Relaxed point defects in Sr4HfTaIr2O12 (R-3)

Each is one defect in a periodic cell, named by the atoms that it adds and removes. Nearby atoms may have rearranged, and its site needn't be the most stable one. Unless it was free, the lattice is the bulk crystal's, which may come from another functional.

One O vacancy (Hf3Ir6O35Sr12Ta3, net moment 2.6 μB), relaxed in r2SCAN:
59
Lattice="-2.8394 -1.6393 -9.1535 -8.5182 -4.918 0 0 9.8359 0" pbc="T T T"
Sr -8.516 1.55 -8.078
Sr -2.9 1.674 -8.063
O -7.416 3.86 -8.119
O -8.446 -3.387 -8.04
Sr -5.769 -3.281 -7.998
O -10.12 -1.015 -8.036
O -7.216 -0.683 -7.973
O -4.445 4.365 -7.964
O -4.312 -0.975 -7.948
O -5.49 1.652 -7.944
O -2.564 6.593 -7.908
Ir -8.8 -5.063 -7.054
Ir -5.695 -0.011 -6.835
Ir -2.852 4.909 -6.834
O -9.957 -3.998 -5.798
Sr -8.53 -1.72 -5.753
O -8.884 3.166 -5.844
O -3.09 3.201 -5.756
O -5.902 -1.705 -5.731
Sr -2.923 -1.652 -5.677
O -9.783 0.506 -5.687
O -4.177 0.614 -5.663
O -7.038 1.023 -5.708
Sr -5.7 3.269 -5.745
O -6.817 5.497 -5.667
O -4.086 5.949 -5.602
Ta -8.559 1.624 -4.615
Ta -2.883 1.624 -4.592
Ta -5.672 6.539 -4.576
Sr -8.518 -4.903 -3.513
O -7.216 -2.677 -3.494
O -4.387 2.255 -3.501
O -1.556 2.609 -3.511
O -7.297 2.71 -3.512
O -1.549 7.173 -3.52
O -4.413 -2.191 -3.434
Sr -5.725 0.014 -3.435
O -8.313 0.056 -3.444
O -2.596 0.054 -3.431
Sr -2.827 4.892 -3.419
O -5.402 5.004 -3.361
Ir -8.528 -1.647 -2.328
Ir -2.841 -1.637 -2.319
Ir -5.688 3.283 -2.323
Sr -5.677 -3.253 -1.205
O -6.998 -1.02 -1.234
O -5.94 1.626 -1.223
O -4.107 3.787 -1.212
O -3.095 6.551 -1.208
O -1.271 8.775 -1.166
O -8.672 -3.255 -1.112
O -4.098 -0.646 -1.12
Sr -8.532 1.589 -1.135
Sr -2.82 1.619 -1.109
O -6.912 4.307 -1.091
O -1.287 4.284 -1.14
Hf -5.709 -0.02 -0.032
Hf -2.886 4.916 -0.014
Hf -0.024 9.775 -0.028
